Relaxed structures from a DFT study of these cases:
- a 2-atom Co cluster on bare ZrN(100)
- a single Co adatom on bare ZrN(100)
- a 3-atom Co cluster on bare ZrN(100)
- a 4-atom Co cluster on bare ZrN(100)
- a 5-atom Co cluster on bare ZrN(100)
- a 6-atom Co cluster on bare ZrN(100)

They can include metastable forms and reference structures, such as a clean host or a free molecule. Learned potentials proposed many of the starting structures, and made any amorphous part.

A slab (Co6N52Zr52, net moment 9.7 μB), relaxed in r2SCAN+rVV10 with the first 52 atoms held:
110
Lattice="11.6696 0 0 0 11.6696 0 0 0 25.4" pbc="T T F"
N 0 0 2
Zr 2.244 0.449 2
N 4.488 0.898 2
Zr 6.732 1.346 2
N 8.977 1.795 2
Zr 11.221 2.244 2
N 1.795 2.693 2
Zr 4.04 3.142 2
N 6.284 3.591 2
Zr 8.528 4.04 2
N 10.772 4.488 2
Zr 1.346 4.937 2
N 3.591 5.386 2
Zr 5.835 5.835 2
N 8.079 6.284 2
Zr 10.323 6.732 2
N 0.898 7.181 2
Zr 3.142 7.63 2
N 5.386 8.079 2
Zr 7.63 8.528 2
N 9.874 8.977 2
Zr 0.449 9.425 2
N 2.693 9.874 2
Zr 4.937 10.323 2
N 7.181 10.772 2
Zr 9.425 11.221 2
Zr 0 0 4.289
N 2.244 0.449 4.289
Zr 4.488 0.898 4.289
N 6.732 1.346 4.289
Zr 8.977 1.795 4.289
N 11.221 2.244 4.289
Zr 1.795 2.693 4.289
N 4.04 3.142 4.289
Zr 6.284 3.591 4.289
N 8.528 4.04 4.289
Zr 10.772 4.488 4.289
N 1.346 4.937 4.289
Zr 3.591 5.386 4.289
N 5.835 5.835 4.289
Zr 8.079 6.284 4.289
N 10.323 6.732 4.289
Zr 0.898 7.181 4.289
N 3.142 7.63 4.289
Zr 5.386 8.079 4.289
N 7.63 8.528 4.289
Zr 9.874 8.977 4.289
N 0.449 9.425 4.289
Zr 2.693 9.874 4.289
N 4.937 10.323 4.289
Zr 7.181 10.772 4.289
N 9.425 11.221 4.289
Zr 2.243 0.459 6.578
Zr 6.723 1.344 6.573
N 8.974 1.79 6.615
Zr 11.225 2.237 6.572
Zr 4.041 3.135 6.569
N 6.279 3.592 6.617
Zr 8.529 4.039 6.585
N 10.778 4.485 6.617
Zr 1.347 4.941 6.569
Zr 5.834 5.84 6.569
N 8.081 6.289 6.617
Zr 10.33 6.733 6.571
Zr 3.145 7.618 6.586
Zr 7.622 8.53 6.57
Zr 0.437 9.422 6.587
N 2.693 9.874 6.555
Zr 4.946 10.325 6.578
Zr 9.427 11.222 6.566
N 11.664 0.001 6.661
N 4.49 0.903 6.658
N 1.796 2.698 6.667
N 3.592 5.378 6.661
N 0.895 7.175 6.662
N 5.39 8.078 6.662
N 9.867 8.976 6.661
N 7.185 10.774 6.667
N 2.24 0.477 8.748
Zr 8.965 1.815 8.782
Zr 6.308 3.602 8.784
Zr 10.752 4.477 8.783
Zr 8.088 6.262 8.782
N 3.151 7.588 8.763
N 0.407 9.415 8.763
Zr 2.69 9.875 8.763
N 4.966 10.337 8.752
Zr 11.638 0.021 8.93
N 6.74 1.355 8.889
N 11.212 2.25 8.894
Zr 1.782 2.703 8.866
N 4.043 3.156 8.884
N 8.53 4.04 8.946
N 1.341 4.924 8.897
Zr 3.606 5.367 8.853
N 5.845 5.833 8.897
N 10.32 6.722 8.895
Zr 0.883 7.156 8.93
Zr 5.415 8.061 8.935
N 7.642 8.52 8.891
Zr 9.857 8.966 8.853
Zr 7.195 10.783 8.862
N 9.413 11.226 8.899
Zr 4.515 0.944 8.958
Co 2.329 0.036 10.617
Co 3.066 8.118 10.599
Co 0.92 9.53 10.601
Co 4.509 10.22 10.625
Co 4.157 0.397 11.858
Co 2.708 9.9 11.995

A slab (Co6N52Zr52, net moment 8.1 μB), relaxed in RPBE with the first 52 atoms held:
110
Lattice="11.6696 0 0 0 11.6696 0 0 0 25.4" pbc="T T F"
N 0 0 2
Zr 2.244 0.449 2
N 4.488 0.898 2
Zr 6.732 1.346 2
N 8.977 1.795 2
Zr 11.221 2.244 2
N 1.795 2.693 2
Zr 4.04 3.142 2
N 6.284 3.591 2
Zr 8.528 4.04 2
N 10.772 4.488 2
Zr 1.346 4.937 2
N 3.591 5.386 2
Zr 5.835 5.835 2
N 8.079 6.284 2
Zr 10.323 6.732 2
N 0.898 7.181 2
Zr 3.142 7.63 2
N 5.386 8.079 2
Zr 7.63 8.528 2
N 9.874 8.977 2
Zr 0.449 9.425 2
N 2.693 9.874 2
Zr 4.937 10.323 2
N 7.181 10.772 2
Zr 9.425 11.221 2
Zr 0 0 4.289
N 2.244 0.449 4.289
Zr 4.488 0.898 4.289
N 6.732 1.346 4.289
Zr 8.977 1.795 4.289
N 11.221 2.244 4.289
Zr 1.795 2.693 4.289
N 4.04 3.142 4.289
Zr 6.284 3.591 4.289
N 8.528 4.04 4.289
Zr 10.772 4.488 4.289
N 1.346 4.937 4.289
Zr 3.591 5.386 4.289
N 5.835 5.835 4.289
Zr 8.079 6.284 4.289
N 10.323 6.732 4.289
Zr 0.898 7.181 4.289
N 3.142 7.63 4.289
Zr 5.386 8.079 4.289
N 7.63 8.528 4.289
Zr 9.874 8.977 4.289
N 0.449 9.425 4.289
Zr 2.693 9.874 4.289
N 4.937 10.323 4.289
Zr 7.181 10.772 4.289
N 9.425 11.221 4.289
Zr 2.248 0.443 6.61
Zr 6.738 1.354 6.646
Zr 11.215 2.244 6.582
N 1.801 2.693 6.641
Zr 4.057 3.14 6.596
Zr 8.523 4.043 6.63
Zr 1.341 4.941 6.599
N 3.592 5.38 6.637
Zr 5.84 5.818 6.595
Zr 3.131 7.628 6.615
N 5.384 8.076 6.637
Zr 7.635 8.528 6.603
Zr 0.443 9.418 6.612
N 2.692 9.873 6.634
Zr 4.939 10.333 6.6
N 4.491 0.9 6.679
N 8.986 1.796 6.655
N 6.282 3.593 6.687
N 10.774 4.486 6.672
N 8.071 6.287 6.68
Zr 10.314 6.724 6.662
N 0.886 7.178 6.656
N 9.87 8.975 6.701
N 7.179 10.77 6.678
Zr 9.415 11.22 6.656
N 11.667 11.668 6.674
N 6.701 1.347 8.806
Zr 1.821 2.688 8.821
N 8.505 4.021 8.805
Zr 3.574 5.391 8.827
Zr 5.338 8.072 8.819
Zr 2.692 9.865 8.832
Zr 4.449 0.888 8.913
N 11.272 2.249 8.889
N 5.808 5.847 8.943
N 10.343 6.768 8.922
Zr 0.939 7.19 8.869
N 7.583 8.519 8.936
Zr 9.885 8.977 8.937
N 9.456 11.19 8.887
Zr 0.052 11.668 8.883
N 2.249 0.443 9.02
Zr 9.046 1.819 8.984
N 4.034 3.146 8.951
Zr 6.231 3.599 9.042
Zr 10.851 4.461 8.96
N 1.37 4.92 8.973
Zr 8.004 6.312 8.966
N 3.134 7.63 9.021
N 0.452 9.419 8.98
N 4.92 10.308 8.959
Zr 7.128 10.73 8.96
Co 7.011 1.354 10.645
Co 8.688 4.246 10.701
Co 9.964 6.188 10.702
Co 9.048 11.573 10.698
Co 8.836 2.07 11.81
Co 6.94 3.347 11.861

A slab (Co6N52Zr52, net moment 8.8 μB), relaxed in RPBE with the first 52 atoms held:
110
Lattice="11.6696 0 0 0 11.6696 0 0 0 25.4" pbc="T T F"
N 0 0 2
Zr 2.244 0.449 2
N 4.488 0.898 2
Zr 6.732 1.346 2
N 8.977 1.795 2
Zr 11.221 2.244 2
N 1.795 2.693 2
Zr 4.04 3.142 2
N 6.284 3.591 2
Zr 8.528 4.04 2
N 10.772 4.488 2
Zr 1.346 4.937 2
N 3.591 5.386 2
Zr 5.835 5.835 2
N 8.079 6.284 2
Zr 10.323 6.732 2
N 0.898 7.181 2
Zr 3.142 7.63 2
N 5.386 8.079 2
Zr 7.63 8.528 2
N 9.874 8.977 2
Zr 0.449 9.425 2
N 2.693 9.874 2
Zr 4.937 10.323 2
N 7.181 10.772 2
Zr 9.425 11.221 2
Zr 0 0 4.289
N 2.244 0.449 4.289
Zr 4.488 0.898 4.289
N 6.732 1.346 4.289
Zr 8.977 1.795 4.289
N 11.221 2.244 4.289
Zr 1.795 2.693 4.289
N 4.04 3.142 4.289
Zr 6.284 3.591 4.289
N 8.528 4.04 4.289
Zr 10.772 4.488 4.289
N 1.346 4.937 4.289
Zr 3.591 5.386 4.289
N 5.835 5.835 4.289
Zr 8.079 6.284 4.289
N 10.323 6.732 4.289
Zr 0.898 7.181 4.289
N 3.142 7.63 4.289
Zr 5.386 8.079 4.289
N 7.63 8.528 4.289
Zr 9.874 8.977 4.289
N 0.449 9.425 4.289
Zr 2.693 9.874 4.289
N 4.937 10.323 4.289
Zr 7.181 10.772 4.289
N 9.425 11.221 4.289
Zr 2.244 0.458 6.619
Zr 6.724 1.346 6.613
N 8.973 1.791 6.64
Zr 11.222 2.239 6.611
Zr 4.043 3.134 6.608
N 6.28 3.591 6.641
Zr 8.528 4.038 6.625
N 10.777 4.485 6.639
Zr 1.346 4.938 6.607
Zr 5.836 5.836 6.608
N 8.08 6.287 6.639
Zr 10.325 6.73 6.61
Zr 3.147 7.62 6.627
Zr 7.624 8.528 6.608
Zr 0.438 9.425 6.628
N 2.692 9.873 6.599
Zr 4.945 10.328 6.619
Zr 9.426 11.223 6.603
N 11.666 0.001 6.684
N 4.49 0.903 6.688
N 1.796 2.696 6.69
N 3.592 5.379 6.685
N 0.896 7.178 6.686
N 5.39 8.078 6.684
N 9.869 8.976 6.685
N 7.184 10.773 6.69
N 2.24 0.481 8.823
Zr 8.964 1.815 8.834
Zr 6.305 3.601 8.837
Zr 10.753 4.477 8.835
Zr 8.091 6.262 8.835
N 3.147 7.59 8.833
N 0.409 9.412 8.833
Zr 2.689 9.869 8.837
N 4.968 10.334 8.823
Zr 1.78 2.712 8.909
Zr 3.604 5.365 8.899
Zr 9.855 8.965 8.899
Zr 7.199 10.783 8.908
Zr 11.628 0.026 8.973
Zr 4.518 0.945 9.025
N 6.742 1.356 8.971
N 11.209 2.25 8.976
N 4.043 3.155 8.967
N 8.529 4.039 9.023
N 1.34 4.926 8.986
N 5.848 5.83 8.98
N 10.319 6.722 8.984
Zr 0.874 7.143 8.956
Zr 5.426 8.052 8.974
N 7.642 8.519 8.974
N 9.413 11.229 8.979
Co 2.293 0.045 10.708
Co 3.099 8.106 10.686
Co 0.906 9.564 10.685
Co 4.545 10.217 10.708
Co 4.157 0.405 11.943
Co 2.717 9.911 12.107
